Relaxed structures: Fm-3m Pt(111) on P42/mnm CrO2(100)

10 cells of Pt(111) on 5 of CrO2(100), with [21-3] along [012]; the film is strained by −0.6% and −3.7% in the plane and +3.0% along its normal. The learned potential PET-MAD placed the film on the substrate, for up to three pairs of terminations. DFT then relaxed up to 6 Å on each side of the interface, with the rest of the substrate held and the rest of the film rigid, and the same atoms of each slab alone.

The interface (Cr30O60Pt60), relaxed in r2SCAN+rVV10:
150
Lattice="-5.8283 4.4063 0 -2.9141 -8.8125 0 0 0 40.32" pbc="T T F"
O -2.914 -7.479 6.984
O -5.828 -3.073 6.984
O -2.914 -3.073 6.984
O -5.828 1.333 6.984
O -2.914 1.333 6.984
Cr -4.371 -6.609 7.854
Cr -7.285 -2.203 7.854
Cr -4.371 -2.203 7.854
Cr -1.457 -2.203 7.854
Cr -4.371 2.203 7.854
O -5.828 -5.74 8.724
O -2.914 -5.74 8.724
O -5.828 -1.333 8.724
O -2.914 -1.333 8.724
O -5.828 3.073 8.724
O -7.285 -3.537 9.188
O -4.371 -3.537 9.188
O -1.457 -3.537 9.188
O -4.371 0.87 9.188
O -1.457 0.87 9.188
Cr -5.828 -4.406 10.057
Cr -2.914 -4.406 10.057
Cr -5.828 0 10.057
Cr -2.914 0 10.057
Cr 0 0 10.057
O -7.285 -5.276 10.927
O -4.371 -5.276 10.927
O -7.285 -0.87 10.927
O -4.371 -0.87 10.927
O -1.457 -0.87 10.927
O -2.914 -7.479 11.391
O -5.828 -3.073 11.391
O -2.914 -3.073 11.391
O -5.828 1.333 11.391
O -2.914 1.333 11.391
Cr -4.371 -6.609 12.261
Cr -7.285 -2.203 12.261
Cr -4.371 -2.203 12.261
Cr -1.457 -2.203 12.261
Cr -4.371 2.203 12.261
O -5.828 -5.74 13.13
O -2.914 -5.74 13.13
O -5.828 -1.333 13.13
O -2.914 -1.333 13.13
O -5.828 3.073 13.13
O -7.285 -3.537 13.594
O -4.371 -3.537 13.594
O -1.457 -3.537 13.594
O -4.371 0.87 13.594
O -1.457 0.87 13.594
Cr -5.823 -4.419 14.444
Cr -5.836 -0.006 14.449
Cr -2.919 -0.003 14.443
Cr -5.828 4.398 14.437
Cr -2.914 -4.419 14.455
O -7.288 -5.286 15.301
O -4.366 -5.298 15.308
O -7.286 -0.889 15.314
O -4.383 -0.876 15.303
O -1.458 -0.869 15.305
O -2.91 -7.524 15.839
O -5.826 -3.11 15.838
O -2.915 -3.082 15.826
O -5.84 1.33 15.828
O -2.92 1.31 15.832
Cr -4.366 -6.63 16.641
Cr -7.281 -2.224 16.645
Cr -4.376 -2.185 16.626
Cr -1.461 -2.161 16.637
Cr -4.387 2.233 16.631
O -5.821 -5.685 17.473
O -2.894 -5.7 17.48
O -5.842 -1.281 17.497
O -2.945 -1.253 17.469
O -5.826 3.136 17.525
O -4.362 -3.435 18.119
O -1.477 -3.419 18.076
O -4.378 0.988 18.076
O -7.273 -3.449 18.173
O -1.459 0.964 18.164
Cr -2.903 -4.463 18.743
Cr -5.842 -0.004 18.737
Cr -5.798 -4.487 18.768
Cr -2.937 -0.036 18.774
Cr -5.828 4.367 18.895
O -7.157 -5.309 19.75
O -4.257 -5.324 19.672
O -1.607 -0.978 19.675
O -4.473 -0.777 19.721
O -7.275 -0.741 19.818
Pt -1.827 -3.996 21.508
Pt -3.194 -8.326 21.637
Pt -3.893 -5.747 21.61
Pt -4.41 -3.105 21.626
Pt -2.177 -1.363 21.575
Pt -6.523 -4.888 21.65
Pt -6.98 -2.234 21.657
Pt -4.849 -0.509 21.679
Pt -2.904 1.27 21.694
Pt -5.517 2.083 21.713
Pt -2.638 -2.838 23.803
Pt -4.761 -4.57 23.949
Pt -4.15 -7.2 23.967
Pt -2.131 -5.445 23.954
Pt -7.352 -3.664 23.979
Pt -5.299 -1.95 23.982
Pt -0.625 -1.046 24.009
Pt -3.24 -0.206 23.995
Pt -5.876 0.672 23.963
Pt -3.864 2.461 24.033
Pt -3.122 -4.304 26.245
Pt -2.541 -6.944 26.288
Pt -5.153 -6.07 26.283
Pt -5.743 -3.433 26.292
Pt -1.089 -2.558 26.267
Pt -3.688 -1.686 26.251
Pt -6.324 -0.788 26.266
Pt -1.659 0.094 26.288
Pt -4.284 0.961 26.308
Pt -4.868 3.625 26.293
Pt -2.995 -8.457 28.584
Pt -3.578 -5.814 28.584
Pt -6.201 -4.932 28.584
Pt -1.538 -4.051 28.584
Pt -4.161 -3.17 28.584
Pt -6.783 -2.289 28.584
Pt -2.121 -1.407 28.584
Pt -4.744 -0.526 28.584
Pt -2.704 1.236 28.584
Pt -5.326 2.118 28.584
Pt -4.065 -7.284 30.906
Pt -2.025 -5.522 30.906
Pt -4.648 -4.64 30.906
Pt -7.27 -3.759 30.906
Pt -2.608 -2.878 30.906
Pt -5.23 -1.997 30.906
Pt -0.568 -1.115 30.906
Pt -3.191 -0.234 30.906
Pt -5.813 0.647 30.906
Pt -3.773 2.41 30.906
Pt -2.513 -6.985 33.27
Pt -5.136 -6.104 33.27
Pt -3.096 -4.341 33.27
Pt -5.719 -3.46 33.27
Pt -1.056 -2.579 33.27
Pt -3.679 -1.697 33.27
Pt -6.302 -0.816 33.27
Pt -1.639 0.065 33.27
Pt -4.262 0.946 33.27
Pt -4.845 3.59 33.27

The strained slab of Fm-3m Pt(111) alone (Pt60), relaxed in r2SCAN+rVV10:
60
Lattice="-5.8283 4.4063 0 -2.9141 -8.8125 0 0 0 25.6" pbc="T T F"
Pt -3.369 -8.421 7.028
Pt -3.952 -5.777 7.028
Pt -6.575 -4.896 7.028
Pt -1.912 -4.014 7.028
Pt -4.535 -3.133 7.028
Pt -7.158 -2.252 7.028
Pt -2.495 -1.371 7.028
Pt -5.118 -0.49 7.028
Pt -3.078 1.273 7.028
Pt -5.701 2.154 7.028
Pt -4.322 -7.256 9.361
Pt -2.283 -5.494 9.361
Pt -4.905 -4.612 9.361
Pt -7.528 -3.731 9.361
Pt -2.865 -2.85 9.361
Pt -5.488 -1.969 9.361
Pt -0.826 -1.087 9.361
Pt -3.448 -0.206 9.361
Pt -6.071 0.675 9.361
Pt -4.031 2.438 9.361
Pt -2.702 -6.987 11.663
Pt -5.324 -6.106 11.663
Pt -3.285 -4.343 11.663
Pt -5.907 -3.462 11.663
Pt -1.245 -2.581 11.663
Pt -3.867 -1.7 11.663
Pt -6.49 -0.818 11.663
Pt -1.827 0.063 11.663
Pt -4.45 0.944 11.663
Pt -5.033 3.588 11.663
Pt -3.144 -8.481 13.961
Pt -3.727 -5.838 13.961
Pt -6.35 -4.956 13.961
Pt -1.687 -4.075 13.961
Pt -4.31 -3.194 13.961
Pt -6.933 -2.312 13.961
Pt -2.27 -1.431 13.961
Pt -4.893 -0.55 13.961
Pt -2.853 1.212 13.961
Pt -5.475 2.094 13.961
Pt -4.214 -7.308 16.282
Pt -2.174 -5.545 16.282
Pt -4.797 -4.664 16.282
Pt -7.419 -3.783 16.282
Pt -2.757 -2.902 16.282
Pt -5.38 -2.02 16.282
Pt -0.717 -1.139 16.282
Pt -3.34 -0.258 16.282
Pt -5.962 0.623 16.282
Pt -3.922 2.386 16.282
Pt -2.663 -7.009 18.646
Pt -5.285 -6.128 18.646
Pt -3.245 -4.365 18.646
Pt -5.868 -3.484 18.646
Pt -1.205 -2.602 18.646
Pt -3.828 -1.721 18.646
Pt -6.451 -0.84 18.646
Pt -1.788 0.041 18.646
Pt -4.411 0.923 18.646
Pt -4.994 3.566 18.646
